Relaxed surfaces of TeSc6Se5 (P-6m2)

Miller indices refer to the conventional cell with roughly a = 3.9 Å, c = 19.6 Å. A slab's termination, or an adsorbate's site, needn't be the most stable one. Unless it was free, the lattice is the bulk crystal's, which may come from another functional.

A (11-20) slab with Sc10Se14 beyond the crystal's formula (Sc34Se34Te4), relaxed in r2SCAN:
72
Lattice="6.7331 0 0 0 19.3881 0 0 0 28.5057" pbc="T T F"
Se 4.196 6.603 7.51
Se 0.046 9.63 7.593
Sc 2.191 8.189 8.008
Sc 5.599 7.977 9.315
Se 5.406 15.959 9.344
Se 5.487 3.393 9.402
Se 1.207 12.931 9.37
Se 1.071 6.412 9.475
Sc 5.939 11.226 9.545
Sc 3.474 5.073 9.571
Se 3.524 9.757 9.57
Sc 3.315 14.467 9.831
Te 6.672 19.378 11.105
Sc 6.677 14.511 11.241
Se 2.218 3.31 11.268
Sc 6.668 4.847 11.336
Se 4.583 12.809 11.348
Se 2.158 16.155 11.344
Sc 4.567 2.001 11.369
Se 4.547 6.545 11.432
Sc 2.308 8.017 11.413
Se 0.089 9.649 11.446
Sc 2.283 11.408 11.371
Sc 4.575 17.382 11.38
Te 3.34 0.006 13.18
Sc 1.024 1.797 13.2
Sc 3.408 14.444 13.183
Sc 3.357 4.9 13.26
Se 1.11 6.443 13.276
Se 3.418 9.71 13.305
Sc 5.641 11.356 13.28
Se 1.128 12.931 13.283
Se 5.606 15.989 13.348
Sc 1.007 17.604 13.254
Se 5.577 3.351 13.358
Sc 5.634 8.023 13.385
Se 2.21 3.351 15.147
Sc 2.268 8.023 15.12
Sc 6.723 4.9 15.246
Se 4.477 6.443 15.229
Se 0.052 9.71 15.2
Sc 2.274 11.356 15.226
Se 4.494 12.931 15.222
Se 2.24 15.989 15.158
Te 6.706 0.006 15.325
Sc 4.391 1.797 15.306
Sc 0.041 14.444 15.323
Sc 4.373 17.604 15.252
Sc 1.201 2.001 17.136
Se 1.181 6.545 17.074
Sc 5.674 8.017 17.093
Se 3.455 9.649 17.06
Sc 5.65 11.408 17.135
Sc 1.208 17.382 17.126
Se 5.585 3.31 17.238
Sc 3.302 4.847 17.17
Se 1.216 12.809 17.158
Se 5.525 16.155 17.162
Sc 3.31 14.511 17.265
Te 3.305 19.378 17.401
Sc 6.682 14.467 18.675
Sc 0.107 5.073 18.935
Se 0.158 9.757 18.935
Se 4.437 6.412 19.031
Sc 2.572 11.226 18.961
Se 2.12 3.393 19.104
Se 4.574 12.931 19.136
Sc 2.232 7.977 19.191
Se 2.039 15.959 19.162
Sc 5.557 8.189 20.497
Se 3.413 9.63 20.913
Se 0.83 6.603 20.996

A (11-20) slab with Se4 beyond the crystal's formula (Sc30Se29Te5), relaxed in r2SCAN:
64
Lattice="6.7331 0 0 0 19.3881 0 0 0 26.562" pbc="T T F"
Se 2.062 3.467 7.401
Se 4.665 6.502 7.484
Sc 6.722 4.967 7.907
Te 3.298 19.34 9.106
Sc 3.363 4.922 9.258
Sc 1.214 1.998 9.416
Se 5.547 3.25 9.385
Se 1.181 6.631 9.44
Se 0.974 12.761 9.393
Se 5.748 16.118 9.367
Sc 5.525 7.907 9.55
Se 3.515 9.707 9.454
Sc 1.144 17.531 9.718
Sc 5.599 11.321 9.807
Sc 2.269 11.36 11.235
Sc 6.732 14.471 11.247
Sc 4.468 17.521 11.217
Te 6.697 0.075 11.321
Sc 4.333 1.808 11.251
Se 2.238 3.433 11.317
Sc 2.362 8.093 11.333
Se 2.288 15.942 11.335
Sc 0.002 4.892 11.355
Se 4.469 6.407 11.384
Se 0.052 9.632 11.397
Se 4.447 12.958 11.369
Sc 1.156 1.925 13.281
Se 5.556 3.284 13.281
Sc 3.323 4.857 13.281
Se 1.153 6.528 13.281
Sc 5.617 8.019 13.281
Se 3.402 9.735 13.281
Sc 5.645 11.337 13.281
Se 1.127 12.877 13.281
Sc 3.363 14.5 13.281
Se 5.606 16.027 13.281
Sc 1.074 17.523 13.281
Te 3.337 19.344 13.281
Te 6.697 0.075 15.241
Se 2.238 3.433 15.245
Sc 0.002 4.892 15.207
Se 4.469 6.407 15.178
Sc 2.362 8.093 15.229
Se 0.052 9.632 15.165
Se 4.447 12.958 15.193
Se 2.288 15.942 15.227
Sc 4.333 1.808 15.311
Sc 2.269 11.36 15.327
Sc 6.732 14.471 15.315
Sc 4.468 17.521 15.345
Sc 5.599 11.321 16.755
Sc 1.144 17.531 16.844
Sc 5.525 7.907 17.012
Sc 1.214 1.998 17.146
Se 1.181 6.631 17.122
Se 3.515 9.707 17.108
Se 5.547 3.25 17.177
Se 0.974 12.761 17.169
Se 5.748 16.118 17.195
Sc 3.363 4.922 17.304
Te 3.298 19.34 17.456
Sc 6.722 4.967 18.655
Se 4.665 6.502 19.078
Se 2.062 3.467 19.161

A (11-20) slab with Sc6Se10 beyond the crystal's formula (Sc30Se30Te4), relaxed in r2SCAN:
64
Lattice="6.7331 0 0 0 19.3881 0 0 0 24.6183" pbc="T T F"
Se 2.117 3.442 7.443
Se 4.689 6.415 7.433
Se 4.409 12.858 7.411
Se 1.945 15.921 7.392
Se 0.14 9.795 7.527
Sc 0.036 4.929 7.917
Sc 2.286 11.244 7.893
Sc 6.583 14.407 7.881
Sc 5.74 8.061 9.218
Te 3.298 19.372 9.176
Sc 3.426 4.926 9.292
Sc 5.664 11.363 9.32
Sc 3.249 14.495 9.286
Se 5.58 3.242 9.425
Se 5.468 16.14 9.381
Sc 1.158 17.384 9.404
Sc 1.246 1.999 9.454
Se 1.246 6.578 9.462
Se 3.496 9.672 9.531
Se 1.121 12.874 9.526
Te 6.694 19.381 11.222
Sc 4.395 1.792 11.34
Se 4.567 6.513 11.273
Se 0.06 9.691 11.323
Sc 2.277 11.348 11.343
Se 4.474 12.924 11.321
Sc 6.701 14.483 11.278
Sc 4.351 17.597 11.306
Se 2.262 3.404 11.37
Sc 0.04 4.926 11.372
Sc 2.317 8.032 11.416
Se 2.193 16.01 11.381
Se 5.628 3.404 13.248
Sc 3.407 4.926 13.246
Sc 5.683 8.032 13.203
Se 5.559 16.01 13.237
Sc 1.029 1.792 13.278
Se 1.2 6.513 13.346
Se 3.427 9.691 13.295
Sc 5.643 11.348 13.276
Se 1.107 12.924 13.297
Sc 3.335 14.483 13.34
Sc 0.984 17.597 13.312
Te 3.328 19.381 13.396
Se 0.129 9.672 15.087
Se 4.488 12.874 15.093
Sc 4.613 1.999 15.164
Se 2.213 3.242 15.193
Se 4.612 6.578 15.156
Se 2.102 16.14 15.237
Sc 4.525 17.384 15.215
Sc 0.059 4.926 15.326
Sc 2.297 11.363 15.298
Sc 6.615 14.495 15.332
Sc 2.374 8.061 15.401
Te 6.665 19.372 15.443
Sc 3.402 4.929 16.701
Sc 5.652 11.244 16.725
Sc 3.217 14.407 16.738
Se 3.506 9.795 17.091
Se 5.483 3.442 17.176
Se 1.323 6.415 17.185
Se 1.043 12.858 17.207
Se 5.311 15.921 17.226

A (11-20) slab with Se3Te beyond the crystal's formula (Sc30Se28Te6), relaxed in r2SCAN:
64
Lattice="6.7331 0 0 0 19.3881 0 0 0 24.6183" pbc="T T F"
Te 6.727 19.327 7.188
Se 4.376 12.74 7.438
Se 2.467 16.126 7.387
Se 4.347 6.559 7.476
Se 0.202 9.673 7.47
Sc 4.559 17.611 7.76
Sc 2.269 8.031 7.911
Sc 2.264 11.324 7.883
Sc 1.163 17.543 9.21
Te 3.314 0.131 9.327
Sc 5.7 8.03 9.282
Sc 5.69 11.342 9.278
Sc 3.392 14.469 9.262
Sc 0.792 1.683 9.366
Se 5.543 3.378 9.366
Se 1.081 6.363 9.435
Se 1.094 12.971 9.446
Se 5.677 15.974 9.399
Sc 3.506 5.07 9.529
Se 3.449 9.695 9.58
Se 2.175 3.325 11.182
Se 0.02 9.699 11.3
Se 4.49 12.894 11.282
Se 2.207 16.029 11.28
Sc 4.422 17.502 11.315
Sc 4.478 1.914 11.39
Sc 6.65 4.846 11.418
Se 4.525 6.543 11.374
Sc 2.247 8.037 11.366
Sc 2.242 11.367 11.401
Sc 6.717 14.488 11.405
Te 6.668 19.34 11.358
Sc 1.111 1.914 13.228
Sc 3.284 4.846 13.201
Se 1.158 6.543 13.244
Sc 5.608 11.367 13.217
Sc 3.351 14.488 13.214
Sc 5.613 8.037 13.252
Se 3.387 9.699 13.318
Se 1.123 12.894 13.336
Se 5.574 16.029 13.338
Sc 1.055 17.502 13.304
Te 3.302 19.34 13.261
Se 5.542 3.325 13.437
Se 0.083 9.695 15.038
Sc 0.139 5.07 15.089
Se 4.448 6.363 15.184
Se 4.461 12.971 15.172
Se 2.31 15.974 15.22
Te 6.68 0.131 15.291
Sc 4.159 1.683 15.252
Se 2.177 3.378 15.253
Sc 2.334 8.03 15.336
Sc 2.323 11.342 15.34
Sc 0.026 14.469 15.356
Sc 4.529 17.543 15.408
Sc 5.635 8.031 16.707
Sc 5.63 11.324 16.736
Sc 1.192 17.611 16.858
Se 0.98 6.559 17.143
Se 3.568 9.673 17.148
Se 1.01 12.74 17.18
Se 5.834 16.126 17.232
Te 3.36 19.327 17.43

A (11-20) slab with Sc8Se10 beyond the crystal's formula (Sc32Se30Te4), relaxed in r2SCAN:
66
Lattice="6.7331 0 0 0 19.3881 0 0 0 24.6183" pbc="T T F"
Se 1.997 3.451 7.396
Se 4.521 6.521 7.388
Se 0.33 9.694 7.447
Se 4.521 12.867 7.388
Se 1.997 15.937 7.396
Sc 6.641 4.948 7.891
Sc 2.399 8.045 7.864
Sc 2.399 11.343 7.864
Sc 6.641 14.44 7.891
Te 3.264 0 9.17
Sc 3.305 4.885 9.291
Sc 5.773 8.067 9.272
Sc 5.773 11.321 9.272
Sc 3.305 14.504 9.291
Sc 1.168 2.009 9.424
Se 5.494 3.239 9.391
Se 5.494 16.149 9.391
Sc 1.168 17.379 9.424
Se 1.172 6.505 9.516
Se 1.172 12.883 9.516
Se 3.53 9.694 9.566
Te 6.674 0 11.224
Sc 4.346 1.789 11.304
Sc 6.728 4.913 11.284
Se 4.514 6.494 11.288
Se 0.064 9.694 11.314
Se 4.514 12.894 11.288
Sc 6.728 14.475 11.284
Sc 4.346 17.599 11.304
Se 2.21 3.39 11.391
Sc 2.273 8.029 11.371
Sc 2.273 11.36 11.371
Se 2.21 15.998 11.391
Se 5.576 3.39 13.227
Sc 5.64 8.029 13.247
Sc 5.64 11.36 13.247
Se 5.576 15.998 13.227
Sc 0.979 1.789 13.314
Sc 3.361 4.913 13.334
Se 1.147 6.494 13.331
Se 3.431 9.694 13.304
Se 1.147 12.894 13.331
Sc 3.361 14.475 13.334
Sc 0.979 17.599 13.314
Te 3.308 0 13.395
Se 4.539 6.505 15.102
Se 0.163 9.694 15.053
Se 4.539 12.883 15.102
Sc 4.534 2.009 15.194
Se 2.127 3.239 15.227
Se 2.127 16.149 15.227
Sc 4.534 17.379 15.194
Sc 6.672 4.885 15.328
Sc 2.407 8.067 15.346
Sc 2.407 11.321 15.346
Sc 6.672 14.504 15.328
Te 6.63 0 15.448
Sc 3.275 4.948 16.727
Sc 3.275 14.44 16.727
Sc 5.766 8.045 16.754
Sc 5.766 11.343 16.754
Se 5.363 3.451 17.222
Se 1.154 6.521 17.23
Se 3.697 9.694 17.171
Se 1.154 12.867 17.23
Se 5.363 15.937 17.222

A (11-20) slab with Sc6Se8 beyond the crystal's formula (Sc36Se33Te5), relaxed in r2SCAN:
74
Lattice="6.7331 0 0 0 19.3881 0 0 0 26.562" pbc="T T F"
Se 4.49 12.858 7.391
Se 1.961 15.919 7.38
Se 4.423 6.558 7.486
Se 0.3 9.687 7.472
Sc 2.34 8.026 7.919
Sc 2.37 11.348 7.89
Sc 6.61 14.418 7.877
Te 3.198 0.068 9.078
Se 5.633 3.349 9.316
Sc 5.764 8.028 9.295
Sc 5.74 11.308 9.278
Sc 3.283 14.518 9.283
Se 1.16 6.37 9.434
Se 5.476 16.148 9.368
Sc 1.155 17.38 9.424
Se 1.135 12.891 9.535
Sc 3.593 5.065 9.551
Se 3.515 9.692 9.577
Sc 1.026 1.871 9.699
Sc 4.385 1.814 11.173
Sc 4.282 17.594 11.221
Se 2.264 3.425 11.337
Sc 6.712 4.883 11.343
Se 0.063 9.693 11.346
Se 4.5 12.899 11.325
Sc 6.701 14.498 11.3
Se 2.201 15.971 11.341
Te 6.646 19.327 11.316
Se 4.581 6.562 11.399
Sc 2.29 8.025 11.4
Sc 2.255 11.363 11.363
Te 3.294 0.024 13.281
Sc 1.084 1.877 13.281
Se 5.537 3.291 13.281
Sc 3.361 4.894 13.281
Se 1.133 6.462 13.281
Sc 5.689 8.079 13.281
Se 3.417 9.714 13.281
Sc 5.656 11.362 13.281
Se 1.108 12.927 13.281
Sc 3.318 14.526 13.281
Se 5.519 16.095 13.281
Sc 1.108 17.486 13.281
Se 2.264 3.425 15.225
Sc 6.712 4.883 15.219
Se 4.581 6.562 15.163
Sc 2.29 8.025 15.162
Se 0.063 9.693 15.216
Sc 2.255 11.363 15.199
Se 4.5 12.899 15.237
Se 2.201 15.971 15.221
Te 6.646 19.327 15.246
Sc 6.701 14.498 15.262
Sc 4.282 17.594 15.341
Sc 4.385 1.814 15.389
Sc 1.026 1.871 16.863
Sc 3.593 5.065 17.011
Se 3.515 9.692 16.985
Se 1.135 12.891 17.027
Se 1.16 6.37 17.128
Sc 1.155 17.38 17.138
Se 5.633 3.349 17.246
Se 5.476 16.148 17.194
Sc 5.764 8.028 17.267
Sc 5.74 11.308 17.284
Sc 3.283 14.518 17.279
Te 3.198 0.068 17.484
Sc 2.34 8.026 18.643
Sc 2.37 11.348 18.672
Sc 6.61 14.418 18.685
Se 4.423 6.558 19.076
Se 0.3 9.687 19.09
Se 4.49 12.858 19.171
Se 1.961 15.919 19.182

A (11-20) slab with Sc4Se10 beyond the crystal's formula (Sc34Se35Te5), relaxed in r2SCAN:
74
Lattice="6.7331 0 0 0 19.3881 0 0 0 26.562" pbc="T T F"
Se 2.082 3.41 7.437
Se 4.623 6.319 7.411
Se 4.623 13.069 7.411
Se 2.082 15.978 7.437
Se 6.609 9.694 7.59
Sc 0.01 4.907 7.892
Sc 0.01 14.481 7.892
Sc 5.548 8.067 9.144
Sc 5.548 11.321 9.144
Te 3.358 0 9.161
Sc 3.384 4.878 9.278
Sc 3.384 14.511 9.278
Se 5.578 3.243 9.425
Se 5.578 16.145 9.425
Sc 1.235 1.965 9.465
Se 1.148 6.558 9.479
Se 3.403 9.694 9.519
Se 1.148 12.83 9.479
Sc 1.235 17.423 9.465
Te 0.001 0 11.268
Sc 4.389 1.8 11.295
Se 4.514 6.484 11.319
Se 4.514 12.904 11.319
Sc 4.389 17.588 11.295
Se 2.256 3.42 11.351
Sc 0.01 4.888 11.41
Sc 2.297 8.073 11.367
Se 0.028 9.694 11.372
Sc 2.297 11.315 11.367
Sc 0.01 14.5 11.41
Se 2.256 15.968 11.351
Te 3.303 0 13.281
Sc 1.123 1.889 13.281
Se 5.553 3.305 13.281
Sc 3.341 4.9 13.281
Se 1.151 6.514 13.281
Sc 5.646 8.028 13.281
Se 3.423 9.694 13.281
Sc 5.646 11.36 13.281
Se 1.151 12.874 13.281
Sc 3.341 14.489 13.281
Se 5.553 16.083 13.281
Sc 1.123 17.499 13.281
Se 2.256 3.42 15.211
Sc 0.01 4.888 15.152
Se 4.514 6.484 15.243
Sc 2.297 8.073 15.195
Se 0.028 9.694 15.19
Sc 2.297 11.315 15.195
Se 4.514 12.904 15.243
Sc 0.01 14.5 15.152
Se 2.256 15.968 15.211
Te 0.001 0 15.294
Sc 4.389 1.8 15.267
Sc 4.389 17.588 15.267
Se 3.403 9.694 17.043
Sc 1.235 1.965 17.097
Se 5.578 3.243 17.137
Se 1.148 6.558 17.083
Se 1.148 12.83 17.083
Se 5.578 16.145 17.137
Sc 1.235 17.423 17.097
Sc 3.384 4.878 17.284
Sc 3.384 14.511 17.284
Te 3.358 0 17.401
Sc 5.548 8.067 17.418
Sc 5.548 11.321 17.418
Sc 0.01 4.907 18.67
Sc 0.01 14.481 18.67
Se 6.609 9.694 18.972
Se 2.082 3.41 19.125
Se 2.082 15.978 19.125
Se 4.623 6.319 19.151
Se 4.623 13.069 19.151

A (11-20) slab with Sc4Se6 beyond the crystal's formula (Sc34Se31Te5), relaxed in r2SCAN:
70
Lattice="6.7331 0 0 0 19.3881 0 0 0 26.562" pbc="T T F"
Se 4.401 6.578 7.473
Se 0.263 9.694 7.487
Se 4.401 12.81 7.473
Sc 2.316 8.038 7.924
Sc 2.316 11.35 7.924
Te 3.116 0 9.045
Se 5.594 3.337 9.312
Sc 5.746 8.037 9.292
Sc 5.746 11.351 9.292
Se 5.594 16.051 9.312
Se 1.131 6.365 9.426
Se 1.131 13.023 9.426
Sc 3.578 5.082 9.529
Sc 3.578 14.306 9.529
Se 3.492 9.694 9.602
Sc 0.987 1.856 9.711
Sc 0.987 17.532 9.711
Sc 4.312 1.804 11.149
Sc 4.312 17.584 11.149
Se 2.232 3.448 11.311
Sc 6.674 4.881 11.342
Se 0.063 9.694 11.334
Sc 6.674 14.507 11.342
Se 2.232 15.94 11.311
Te 6.587 0 11.418
Se 4.562 6.562 11.395
Sc 2.274 8.011 11.392
Sc 2.274 11.377 11.392
Se 4.562 12.826 11.395
Te 3.26 0 13.281
Sc 1.102 1.93 13.281
Se 5.499 3.274 13.281
Sc 3.341 4.899 13.281
Se 1.109 6.456 13.281
Sc 5.674 8.063 13.281
Se 3.405 9.694 13.281
Sc 5.674 11.325 13.281
Se 1.109 12.932 13.281
Sc 3.341 14.489 13.281
Se 5.499 16.114 13.281
Sc 1.102 17.458 13.281
Te 6.587 0 15.144
Sc 6.674 4.881 15.22
Se 4.562 6.562 15.167
Sc 2.274 8.011 15.17
Se 0.063 9.694 15.228
Sc 2.274 11.377 15.17
Se 4.562 12.826 15.167
Sc 6.674 14.507 15.22
Se 2.232 3.448 15.251
Se 2.232 15.94 15.251
Sc 4.312 1.804 15.413
Sc 4.312 17.584 15.413
Sc 0.987 1.856 16.851
Sc 0.987 17.532 16.851
Sc 3.578 5.082 17.033
Se 3.492 9.694 16.96
Sc 3.578 14.306 17.033
Se 1.131 6.365 17.136
Se 1.131 13.023 17.136
Se 5.594 3.337 17.25
Se 5.594 16.051 17.25
Sc 5.746 8.037 17.27
Sc 5.746 11.351 17.27
Te 3.116 0 17.517
Sc 2.316 8.038 18.638
Sc 2.316 11.35 18.638
Se 4.401 6.578 19.089
Se 0.263 9.694 19.075
Se 4.401 12.81 19.089

A (11-20) slab with Sc2Se4Te2 beyond the crystal's formula (Sc32Se29Te7), relaxed in r2SCAN:
68
Lattice="6.7331 0 0 0 19.3881 0 0 0 26.562" pbc="T T F"
Te 6.648 0.075 7.196
Se 2.308 3.425 7.342
Se 4.793 6.487 7.46
Sc 4.45 1.825 7.693
Sc 0.135 4.939 7.869
Sc 1.087 1.819 9.182
Sc 3.483 4.969 9.285
Te 3.294 19.274 9.275
Se 5.617 3.328 9.446
Se 1.254 6.618 9.433
Se 3.551 9.716 9.449
Se 0.961 12.772 9.393
Se 5.573 16.061 9.402
Sc 0.848 17.663 9.368
Sc 5.575 7.889 9.553
Sc 5.588 11.357 9.853
Sc 4.406 1.834 11.228
Sc 2.265 11.374 11.232
Sc 6.711 14.495 11.237
Se 2.168 16.058 11.222
Te 6.68 0.035 11.35
Se 2.223 3.369 11.269
Sc 6.725 4.886 11.282
Sc 2.409 8.086 11.318
Sc 4.443 17.465 11.332
Se 4.502 6.422 11.396
Se 0.075 9.632 11.395
Se 4.41 12.994 11.399
Te 3.323 -0.001 13.281
Sc 1.123 1.937 13.281
Se 5.569 3.312 13.281
Sc 3.366 4.884 13.281
Se 1.161 6.501 13.281
Sc 5.622 8.025 13.281
Se 3.405 9.738 13.281
Sc 5.642 11.348 13.281
Se 1.111 12.898 13.281
Sc 3.271 14.583 13.281
Se 5.594 15.989 13.281
Sc 1.066 17.504 13.281
Te 6.68 0.035 15.212
Se 4.502 6.422 15.166
Sc 2.409 8.086 15.244
Se 0.075 9.632 15.167
Se 4.41 12.994 15.163
Sc 4.443 17.465 15.23
Sc 4.406 1.834 15.334
Se 2.223 3.369 15.293
Sc 6.725 4.886 15.28
Sc 2.265 11.374 15.33
Sc 6.711 14.495 15.325
Se 2.168 16.058 15.34
Sc 5.588 11.357 16.709
Sc 5.575 7.889 17.009
Se 5.617 3.328 17.116
Se 1.254 6.618 17.129
Se 3.551 9.716 17.113
Se 0.961 12.772 17.169
Se 5.573 16.061 17.16
Sc 0.848 17.663 17.194
Sc 3.483 4.969 17.277
Te 3.294 19.274 17.287
Sc 1.087 1.819 17.38
Sc 0.135 4.939 18.693
Sc 4.45 1.825 18.869
Se 4.793 6.487 19.102
Se 2.308 3.425 19.22
Te 6.648 0.075 19.366

A (11-20) slab with Sc4Se4Te2 beyond the crystal's formula (Sc34Se29Te7), relaxed in r2SCAN:
70
Lattice="6.7331 0 0 0 19.3881 0 0 0 26.562" pbc="T T F"
Te 6.539 0 7.11
Se 2.332 3.35 7.401
Se 2.332 16.038 7.401
Sc 4.432 1.886 7.775
Sc 4.432 17.502 7.775
Sc 0.983 1.892 9.203
Sc 0.983 17.496 9.203
Se 5.588 3.537 9.338
Se 5.588 15.851 9.338
Se 1.147 6.567 9.351
Se 3.706 9.694 9.401
Se 1.147 12.821 9.351
Te 3.242 0 9.457
Sc 3.148 4.759 9.516
Sc 3.148 14.629 9.516
Sc 5.765 8.051 9.839
Sc 5.765 11.337 9.839
Sc 2.417 8.084 11.215
Sc 2.417 11.305 11.215
Te 6.662 0 11.251
Sc 4.45 1.916 11.315
Sc 0.058 4.901 11.301
Sc 0.058 14.488 11.301
Sc 4.45 17.472 11.315
Se 2.149 3.259 11.352
Se 4.484 6.397 11.358
Se 4.484 12.991 11.358
Se 2.149 16.129 11.352
Se 0.182 9.694 11.497
Te 3.354 0 13.281
Sc 1.048 1.829 13.281
Se 5.602 3.399 13.281
Sc 3.314 4.84 13.281
Se 1.202 6.539 13.281
Sc 5.64 7.997 13.281
Se 3.483 9.694 13.281
Sc 5.64 11.392 13.281
Se 1.202 12.849 13.281
Sc 3.314 14.548 13.281
Se 5.602 15.989 13.281
Sc 1.048 17.559 13.281
Se 0.182 9.694 15.065
Sc 4.45 1.916 15.247
Se 2.149 3.259 15.21
Se 4.484 6.397 15.204
Se 4.484 12.991 15.204
Se 2.149 16.129 15.21
Sc 4.45 17.472 15.247
Te 6.662 0 15.311
Sc 0.058 4.901 15.261
Sc 2.417 8.084 15.347
Sc 2.417 11.305 15.347
Sc 0.058 14.488 15.261
Sc 5.765 8.051 16.723
Sc 5.765 11.337 16.723
Sc 3.148 4.759 17.046
Sc 3.148 14.629 17.046
Te 3.242 0 17.105
Se 5.588 3.537 17.224
Se 1.147 6.567 17.211
Se 3.706 9.694 17.161
Se 1.147 12.821 17.211
Se 5.588 15.851 17.224
Sc 0.983 1.892 17.359
Sc 0.983 17.496 17.359
Sc 4.432 1.886 18.787
Sc 4.432 17.502 18.787
Se 2.332 3.35 19.161
Se 2.332 16.038 19.161
Te 6.539 0 19.452

A (11-20) slab with Se2Te2 beyond the crystal's formula (Sc30Se27Te7), relaxed in r2SCAN:
64
Lattice="6.7331 0 0 0 19.3881 0 0 0 26.562" pbc="T T F"
Te 6.699 0.082 7.203
Se 2.453 3.365 7.403
Sc 4.531 1.828 7.754
Sc 1.113 1.868 9.173
Te 3.311 19.298 9.319
Se 5.626 3.464 9.39
Se 1.131 6.548 9.358
Se 3.634 9.68 9.413
Se 1.017 12.769 9.392
Se 5.599 16.054 9.398
Sc 0.859 17.672 9.362
Sc 3.179 4.775 9.519
Sc 5.738 8.038 9.828
Sc 5.643 11.361 9.853
Sc 2.377 8.08 11.228
Sc 2.324 11.369 11.226
Sc 0.009 14.495 11.232
Se 2.185 16.059 11.219
Te 6.669 0.035 11.337
Sc 4.397 1.864 11.323
Se 2.16 3.282 11.34
Sc 0.059 4.912 11.334
Sc 4.456 17.45 11.333
Se 4.472 6.396 11.361
Se 4.437 13.005 11.377
Se 0.127 9.687 11.481
Sc 1.088 1.886 13.281
Se 5.58 3.367 13.281
Sc 3.311 4.855 13.281
Se 1.181 6.557 13.281
Sc 5.602 8.014 13.281
Se 3.431 9.723 13.281
Sc 5.637 11.4 13.281
Se 1.146 12.895 13.281
Sc 3.293 14.577 13.281
Se 5.618 15.979 13.281
Sc 1.08 17.501 13.281
Te 3.331 19.362 13.281
Se 0.127 9.687 15.081
Te 6.669 0.035 15.225
Sc 4.397 1.864 15.239
Se 2.16 3.282 15.222
Sc 0.059 4.912 15.228
Se 4.472 6.396 15.201
Se 4.437 13.005 15.185
Sc 4.456 17.45 15.229
Sc 2.377 8.08 15.334
Sc 2.324 11.369 15.336
Sc 0.009 14.495 15.33
Se 2.185 16.059 15.343
Sc 5.738 8.038 16.734
Sc 5.643 11.361 16.709
Sc 3.179 4.775 17.043
Se 3.634 9.68 17.149
Se 5.626 3.464 17.172
Se 1.131 6.548 17.204
Se 1.017 12.769 17.17
Se 5.599 16.054 17.164
Sc 0.859 17.672 17.2
Te 3.311 19.298 17.243
Sc 1.113 1.868 17.389
Sc 4.531 1.828 18.808
Se 2.453 3.365 19.159
Te 6.699 0.082 19.359

A (11-20) slab with SeTe beyond the crystal's formula (Sc36Se31Te7), relaxed in r2SCAN:
74
Lattice="6.7331 0 0 0 19.3881 0 0 0 26.562" pbc="T T F"
Te 6.502 19.383 7.083
Se 2.241 15.952 7.31
Se 2.315 3.362 7.407
Se 4.765 12.883 7.455
Sc 4.367 17.481 7.709
Sc 4.426 1.908 7.77
Sc 0.094 14.442 7.855
Sc 0.974 1.896 9.208
Sc 0.992 17.54 9.158
Se 5.57 3.544 9.342
Sc 3.454 14.419 9.269
Se 1.102 6.568 9.362
Se 3.62 9.658 9.446
Se 1.248 12.77 9.423
Te 3.235 19.383 9.409
Sc 3.127 4.772 9.523
Sc 5.589 11.492 9.549
Se 5.579 16.027 9.452
Sc 5.707 8.052 9.837
Sc 2.351 8.077 11.243
Te 6.68 0 11.262
Sc 4.444 1.901 11.304
Se 2.138 3.261 11.349
Sc 0.028 4.893 11.304
Sc 2.426 11.299 11.307
Sc 0.009 14.512 11.27
Se 2.214 16.047 11.272
Sc 4.469 17.5 11.306
Se 4.453 6.407 11.377
Se 0.119 9.753 11.405
Se 4.511 12.969 11.392
Te 3.339 -0.001 13.281
Sc 1.042 1.836 13.281
Se 5.576 3.385 13.281
Sc 3.291 4.847 13.281
Se 1.161 6.532 13.281
Sc 5.644 8.046 13.281
Se 3.454 9.683 13.281
Sc 5.656 11.37 13.281
Se 1.183 12.894 13.281
Sc 3.363 14.527 13.281
Se 5.61 16.018 13.281
Sc 1.082 17.52 13.281
Se 2.138 3.261 15.213
Se 4.453 6.407 15.185
Se 0.119 9.753 15.157
Se 4.511 12.969 15.17
Te 6.68 0 15.3
Sc 4.444 1.901 15.258
Sc 0.028 4.893 15.258
Sc 2.351 8.077 15.319
Sc 2.426 11.299 15.255
Sc 0.009 14.512 15.292
Se 2.214 16.047 15.29
Sc 4.469 17.5 15.256
Sc 5.707 8.052 16.725
Sc 3.127 4.772 17.039
Sc 5.589 11.492 17.013
Se 3.62 9.658 17.116
Se 1.248 12.77 17.139
Se 5.579 16.027 17.11
Se 5.57 3.544 17.22
Se 1.102 6.568 17.2
Te 3.235 19.383 17.153
Sc 3.454 14.419 17.293
Sc 0.974 1.896 17.354
Sc 0.992 17.54 17.404
Sc 0.094 14.442 18.707
Sc 4.426 1.908 18.792
Sc 4.367 17.481 18.853
Se 4.765 12.883 19.107
Se 2.315 3.362 19.155
Se 2.241 15.952 19.252
Te 6.502 19.383 19.479
